Relaxed point defects in LiP3H2 (Cc)

Each is one defect in a periodic cell, named by the atoms that it adds and removes. Nearby atoms may have rearranged, and its site needn't be the most stable one. Unless it was free, the lattice is the bulk crystal's, which may come from another functional.

H in place of one P atom (H21Li10P29, charge +2), loosely relaxed in r2SCAN:
60
Lattice="-5.2777 7.9238 0.1705 7.6656 0 6.9172 8.1676 2.6413 -7.4287" pbc="T T T"
H 6.913 5.595 -6.498
P 3.48 10.12 -6.208
H 5.775 3.519 -5.483
P 7.774 6.107 -5.489
H 6.118 8.309 -5.524
Li 3.791 7.183 -5.165
P 1.994 9.067 -5.053
Li 9.088 4.058 -4.652
P 5.632 2.475 -4.53
P 6.228 7.332 -4.482
H 3.086 6.039 -3.152
H 5.115 9.947 -3.201
H 5.685 4.748 -3.109
P 7.513 8.376 -3.056
P 6.41 3.573 -2.766
H -0.098 7.173 -2.842
P 1.994 5.236 -2.684
H 9.965 4.657 -2.117
P 6.009 9.649 -2.135
H 4.718 7.206 -1.939
H 4.933 1.493 -1.847
P 0.748 6.805 -1.765
H -0.664 4.433 -1.54
Li 12.697 3.779 -1.389
P 4.925 2.793 -1.266
P 10.009 5.81 -1.274
Li 7.692 6.785 -1.113
P 4.65 8.3 -1.03
Li 2.31 3.432 -0.786
P -0.623 5.527 -0.618
Li 2.217 8.575 -0.482
H 9.104 3.386 0.206
P 11.353 5.119 0.31
H 3.988 0.599 0.395
P 6.219 2.395 0.478
H 3.849 5.815 0.543
P 6.034 7.644 0.541
P 0.863 4.851 0.833
H 8.803 8.494 0.881
P 9.985 3.73 1.262
P 4.854 0.995 1.451
P 4.737 6.232 1.569
H 3.272 3.285 1.757
H 8.628 6.169 1.802
H 3.224 8.544 1.866
Li 10.938 1.513 2.242
Li 5.99 4.147 2.372
P 8.498 4.891 2.408
P 3.363 2.146 2.616
Li 0.739 6.787 2.59
P 3.257 7.403 2.734
H 2.555 4.758 3.982
H 7.637 1.999 4.217
P 4.741 2.895 4.153
P 4.609 8.137 4.301
P 3.372 4.321 5.057
P 8.525 1.511 5.213
H 1.75 7.081 5.619
Li 4.489 6.348 6.217
P 7.019 0.296 6.3

H in place of one P atom (H21Li10P29, charge -2), loosely relaxed in r2SCAN:
60
Lattice="-5.2777 7.9238 0.1705 7.6656 0 6.9172 8.1676 2.6413 -7.4287" pbc="T T T"
P 3.61 10.162 -6.633
H 6.667 5.777 -6.473
P 2.347 8.691 -5.667
H 5.976 2.907 -5.559
P 7.561 6.254 -5.48
H 6.079 8.576 -5.391
Li 8.94 3.961 -4.882
H 4.904 4.492 -4.722
P 6.142 1.852 -4.619
P 6.081 7.535 -4.411
Li 3.573 6.904 -4.345
P 7.682 2.581 -3.26
H 5.152 10.06 -2.957
P 7.432 8.324 -2.889
H -0.182 7.38 -2.756
H 9.357 4.667 -2.657
P 2.131 5.697 -2.681
H 6.85 3.534 -2.616
H 4.864 3.084 -1.994
P 6.033 9.673 -1.916
P 0.678 6.971 -1.704
H 4.498 7.347 -1.727
H -0.694 4.565 -1.581
P 9.635 5.403 -1.474
Li 11.972 4.126 -1.21
Li 7.185 6.205 -1.186
Li 2.039 9.168 -0.964
Li 2.323 3.844 -0.799
P 4.863 3.89 -0.812
P 4.572 8.433 -0.804
P -0.762 5.653 -0.661
H 9.163 8.204 0.223
H 4.017 0.641 0.325
P 6.082 2.654 0.504
H 9.453 3.41 0.547
P 6.015 7.618 0.645
H 3.868 5.717 0.744
P 0.679 4.976 0.852
P 11.699 4.915 1.177
P 4.845 1.065 1.402
H 3.149 3.197 1.608
H 8.541 5.792 1.695
P 4.705 6.286 1.736
P 10.136 3.543 1.781
H 3.175 8.595 1.905
P 3.247 2.088 2.514
Li 6.003 4.151 2.563
Li 6.002 9.277 2.641
P 8.537 4.785 2.705
Li 0.61 6.85 2.681
P 3.172 7.478 2.798
H 2.214 4.687 3.917
H 7.79 2.2 4.101
P 4.457 2.934 4.13
P 4.552 8.149 4.349
P 2.884 4.149 5.054
P 8.576 1.702 5.173
H 1.459 7.545 5.395
Li 4.296 6.18 6.005
P 6.943 0.622 6.223

H in place of one P atom (H21Li10P29, charge -1, atomic moments summing to 0.5 μB), loosely relaxed in r2SCAN:
60
Lattice="-5.2777 7.9238 0.1705 7.6656 0 6.9172 8.1676 2.6413 -7.4287" pbc="T T T"
P 3.622 10.208 -6.584
H 6.672 5.788 -6.421
H 5.893 2.858 -5.654
P 2.39 8.723 -5.603
P 7.585 6.269 -5.446
H 6.055 8.562 -5.383
Li 8.881 4.015 -4.839
H 4.975 4.541 -4.766
P 6.072 1.847 -4.667
P 6.112 7.549 -4.378
Li 3.612 6.913 -4.295
P 7.471 2.741 -3.251
H 5.122 10.153 -3.015
P 7.448 8.483 -2.924
H 6.544 3.694 -2.752
H -0.128 7.344 -2.79
H 9.285 4.85 -2.665
P 2.177 5.676 -2.633
P 6.002 9.788 -1.963
H 4.471 7.456 -1.837
P 0.707 6.977 -1.703
H -0.695 4.592 -1.583
P 9.732 5.486 -1.478
H 4.239 2.221 -1.353
Li 12.07 4.172 -1.218
Li 7.655 6.756 -1.13
Li 2.004 9.21 -1.026
Li 2.116 3.776 -0.857
P 4.551 8.51 -0.881
P 4.832 3.404 -0.808
P -0.738 5.673 -0.651
H 9.261 8.178 0.269
H 9.507 3.479 0.515
P 5.994 7.648 0.538
H 3.859 5.722 0.645
H -1.241 8.439 0.568
P 6.049 2.478 0.686
P 0.696 4.967 0.853
P 11.754 4.977 1.159
P 4.811 0.885 1.532
H 3.164 3.04 1.537
P 4.729 6.272 1.619
P 10.197 3.596 1.748
H 8.634 5.878 1.742
H 3.205 8.575 1.861
P 3.238 2.037 2.561
Li 6.061 4.226 2.581
Li 5.961 9.267 2.572
P 8.602 4.822 2.701
Li 0.724 6.786 2.696
P 3.213 7.445 2.734
H 2.278 4.762 3.915
H 7.741 2.125 4.028
P 4.504 2.968 4.07
P 4.568 8.117 4.311
P 2.977 4.213 5.027
P 8.541 1.648 5.099
H 1.465 7.462 5.45
Li 4.331 6.211 6.055
P 6.944 0.593 6.222

One Li vacancy (H48Li23P72, charge -1), relaxed in r2SCAN:
143
Lattice="-8.1676 -7.9238 7.4287 8.1676 -7.9238 -7.4287 4.7758 0 14.1755" pbc="T T T"
H 6.03 -7.323 -5.46
P 6.091 -8.42 -4.546
H 5.259 -11.099 -3.088
H 5.213 -5.898 -3.084
P 7.444 -7.633 -3.012
P 6.084 -6.247 -2.012
H 4.571 -8.657 -1.825
Li 7.369 -9.405 -1.146
Li 2.121 -12.043 -0.989
P 4.604 -7.522 -0.959
Li 2.136 -6.767 -0.979
H 9.106 -7.361 0.348
H 3.8 -10.091 0.592
P 5.98 -8.24 0.589
H 3.857 -4.779 0.589
P 0.75 -10.848 0.743
P 0.738 -5.553 0.743
H 8.396 -9.967 1.62
P 4.673 -9.629 1.614
P 4.71 -4.301 1.621
P -0.584 -12.248 1.739
P -0.589 -6.953 1.73
H 3.124 -12.592 1.802
H 3.152 -7.327 1.792
H 3.103 -2.034 1.802
P -0.579 -1.681 1.756
H -2.143 -4.667 1.967
Li 5.939 -11.735 2.499
Li 5.938 -6.426 2.458
P 8.468 -5.767 2.51
Li 0.66 -9.051 2.632
Li 0.658 -14.351 2.694
P 3.178 -13.69 2.715
P 3.182 -8.416 2.716
Li 0.669 -3.791 2.662
P 3.158 -3.132 2.715
P -2.047 -11.033 2.863
P -2.085 -5.776 2.866
H 7.645 -8.432 4.016
P 4.572 -12.934 4.229
H 2.432 -11.027 4.211
P 4.571 -7.633 4.222
H 2.37 -5.803 4.187
P 4.526 -2.329 4.226
P -0.65 -10.263 4.346
H -2.911 -8.476 4.405
P -0.71 -5.006 4.387
P 8.52 -8.871 5.046
P 3.282 -11.506 5.243
P 3.239 -6.243 5.221
H 6.963 -11.154 5.26
H 6.958 -5.884 5.254
P -1.984 -8.932 5.383
H 1.688 -8.534 5.429
P -2.04 -3.608 5.378
H 1.67 -3.243 5.432
H 1.5 -13.603 5.536
H -3.479 -11.251 5.635
H -3.586 -5.901 5.589
Li 9.79 -6.756 5.948
Li 4.503 -9.405 6.118
Li 4.486 -4.116 6.103
P 7.025 -10.059 6.174
P 7.011 -4.781 6.16
P 1.741 -7.437 6.341
Li -0.794 -6.81 6.276
P 1.713 -2.148 6.348
P 1.724 -12.516 6.439
P -3.444 -10.147 6.539
Li -5.956 -9.425 6.48
P -3.537 -4.802 6.498
H 6.217 -12.689 7.637
H 6.204 -7.397 7.638
P 8.412 -10.843 7.68
P 8.395 -5.555 7.674
P 3.151 -13.471 7.829
H 0.92 -10.065 7.842
H 0.926 -4.775 7.823
P 3.116 -2.924 7.847
P 3.116 -8.215 7.861
H -4.362 -7.405 7.983
P -2.161 -5.576 8.017
P -2.077 -10.912 8.058
P -7.408 -8.214 8.19
P 7.083 -12.243 8.672
P 7.069 -6.95 8.673
P 1.813 -14.859 8.813
H 5.521 -9.964 8.87
P 1.787 -9.606 8.868
H 5.512 -4.664 8.873
P 1.793 -4.318 8.852
H 0.237 -12.586 9.038
P -3.498 -6.964 9.02
H 0.23 -7.317 9.071
Li 8.36 -9.059 9.576
Li 3.07 -11.733 9.744
Li 3.057 -6.435 9.748
Li 3.047 -1.128 9.725
P 5.584 -11.055 9.79
P 5.568 -5.758 9.791
Li -2.241 -9.107 9.895
P 0.292 -8.412 9.986
P 0.289 -3.132 9.97
H 4.748 -8.453 11.242
H 4.754 -13.743 11.263
P 6.964 -10.259 11.294
P 6.956 -4.979 11.3
H 4.763 -3.131 11.264
H -0.532 -11.091 11.42
H -0.533 -5.8 11.45
P 1.675 -12.919 11.47
P 1.675 -7.62 11.492
P 1.68 -2.34 11.471
H -5.834 -8.426 11.63
P 5.629 -14.167 12.299
P 5.621 -8.869 12.283
P 5.632 -3.578 12.297
P 0.341 -11.521 12.455
H 4.089 -11.171 12.491
P 0.34 -6.229 12.485
H 4.079 -5.868 12.497
H 4.091 -0.612 12.519
P -4.965 -8.863 12.665
H -1.202 -8.521 12.682
P 4.143 -15.363 13.432
P 4.144 -10.077 13.408
Li 1.619 -9.416 13.374
P 4.129 -4.771 13.411
Li 1.614 -4.115 13.368
Li -3.687 -6.768 13.536
P -1.154 -7.43 13.601
H 3.334 -12.669 14.862
H 3.318 -7.391 14.87
H 3.338 -2.122 14.888
H -1.947 -10.059 15.079
P 0.237 -8.211 15.105
H 2.621 -9.988 16.065
P -1.082 -9.608 16.112
H -2.644 -7.321 16.313
Li 0.232 -11.715 17.031
Li 0.181 -6.443 17.007
P -2.587 -8.419 17.225
P -1.203 -7.637 18.739
